Relaxed surfaces of IrIn7Ga8Al16O48 (P2)

Miller indices refer to the conventional cell with roughly a = 8.8 Å, b = 10.1 Å, c = 11.4 Å, beta = 115.3°. A slab's termination, or an adsorbate's site, needn't be the most stable one. Unless it was free, the lattice is the bulk crystal's, which may come from another functional.

A (100) slab (32 Al, 16 Ga, 14 In, 2 Ir and 96 O atoms), relaxed in r2SCAN with the first 80 atoms held:
160
Lattice="10.0836 0 0 0 11.463 0 0 0 28.4357" pbc="T T F"
O 0.732 0.042 11.211
Al 5.813 0.005 11.162
Al 4.271 2.884 11.178
O 9.349 2.92 11.193
Al 5.788 5.736 11.188
O 0.77 5.89 11.205
Al 4.206 8.576 11.162
O 9.434 8.63 11.233
O 4.467 1.138 11.297
O 5.638 3.988 11.32
O 4.42 6.839 11.321
O 2.438 8.962 11.315
O 5.551 9.732 11.297
O 7.549 0.47 11.353
O 2.548 3.386 11.386
O 7.529 6.198 11.4
In 1.074 1.976 12.233
Ga 8.085 1.976 12.233
In 9.044 4.831 12.224
Ir 0.938 7.707 12.233
Ga 8.099 7.707 12.233
Ga 2.001 10.509 12.205
In 9.044 10.584 12.242
Ga 2.001 4.906 12.262
O 2.548 0.566 13.08
O 7.549 3.482 13.113
O 4.42 8.575 13.146
O 7.529 9.216 13.066
O 5.638 11.427 13.146
O 4.467 2.814 13.169
O 5.551 5.683 13.169
O 2.438 6.453 13.152
O 9.434 6.785 13.233
O 9.349 1.032 13.273
Al 4.271 1.068 13.289
O 0.732 3.91 13.255
Al 5.813 3.947 13.305
Al 4.206 6.838 13.304
O 0.77 9.525 13.261
Al 5.788 9.679 13.278
Al 9.347 0.993 15.149
Al 0.764 3.862 15.131
Al 9.326 6.727 15.149
Al 0.81 9.56 15.146
O 4.315 1.037 15.169
O 5.805 3.911 15.186
O 4.291 6.788 15.184
O 5.779 9.639 15.162
O 0.621 2.108 15.257
O 2.507 4.338 15.3
O 9.479 4.989 15.26
O 7.589 7.189 15.292
O 2.528 10.049 15.34
O 9.563 10.712 15.276
O 7.614 1.461 15.374
O 0.57 7.842 15.366
Ga 3.051 0.098 16.214
In 6.102 0.098 16.214
In 3.995 2.967 16.188
Ga 7.055 2.964 16.244
Ga 3.026 5.83 16.214
In 6.089 5.83 16.214
In 3.995 8.692 16.24
Ga 7.055 8.695 16.183
O 2.528 1.61 17.088
O 0.57 3.818 17.061
O 7.589 4.47 17.135
O 2.507 7.321 17.127
O 7.614 10.198 17.054
O 9.563 0.947 17.152
O 4.291 4.871 17.244
O 9.479 6.671 17.168
O 5.805 7.748 17.242
O 0.621 9.552 17.17
O 5.779 2.02 17.265
Al 0.81 2.099 17.282
Al 9.326 4.932 17.278
Al 0.764 7.797 17.296
O 4.315 10.622 17.259
Al 9.347 10.666 17.278
O 0.397 5.988 6.732
O 9.695 8.873 6.768
O 0.408 0.271 6.863
O 9.658 3.118 7.026
Al 0.735 7.627 7.114
Al 0.766 1.898 7.239
O 5.74 1.987 7.198
O 4.39 4.849 7.178
Al 9.359 4.805 7.229
O 5.763 7.724 7.206
O 2.447 8.097 7.244
Al 9.354 10.494 7.18
O 4.366 10.578 7.183
O 2.461 2.377 7.28
O 7.655 5.248 7.34
O 7.654 10.97 7.304
In 4.049 1.015 8.097
Ga 7.001 1.025 8.125
Ga 3.123 3.889 8.1
In 6.067 3.887 8.117
In 4.041 6.757 8.061
Ga 3.097 9.603 8.09
In 6.058 9.625 8.1
Ga 6.996 6.759 8.166
O 2.462 5.406 8.941
O 0.402 7.464 8.946
O 7.647 2.529 9.004
O 7.661 8.266 9.037
O 9.693 10.318 9.032
O 2.461 11.109 8.981
O 0.462 1.737 9.084
O 9.706 4.663 9.085
O 5.881 0.032 9.291
O 4.211 2.906 9.299
Al 9.304 2.956 9.334
O 5.868 5.772 9.319
O 4.189 8.613 9.284
Al 0.828 0.053 9.396
Al 0.861 5.851 9.413
Al 9.312 8.652 9.4
Al 5.815 2.025 19.08
Al 4.167 4.865 19.056
Al 5.852 7.746 19.071
Al 4.212 10.625 19.082
O 0.84 2.117 19.151
O 9.394 4.851 19.194
O 0.806 7.776 19.18
O 9.236 10.643 19.16
O 5.451 0.346 19.42
O 4.572 3.198 19.414
O 2.511 5.245 19.406
O 5.404 6.071 19.383
O 4.61 8.938 19.387
O 7.441 2.436 19.531
O 7.487 8.154 19.497
O 2.586 11.067 19.502
Ir 0.92 3.949 20.206
In 9.067 1.054 20.327
Ga 8.162 3.935 20.339
Ga 1.934 6.754 20.326
Ga 1.912 1.13 20.37
In 9.101 6.821 20.393
In 1.018 9.674 20.366
Ga 8.129 9.672 20.362
O 2.461 2.719 21.146
O 7.48 5.45 21.108
O 2.591 8.279 21.148
O 9.502 2.988 21.174
O 0.698 5.728 21.239
Al 5.768 5.91 21.218
Al 4.289 8.763 21.237
O 7.459 11.198 21.169
O 0.67 0.116 21.267
Al 5.743 0.196 21.269
Al 4.194 3.084 21.255
O 9.403 8.723 21.295
O 5.29 1.813 21.627
O 4.608 4.714 21.58
O 5.464 7.561 21.558
O 4.62 10.405 21.585
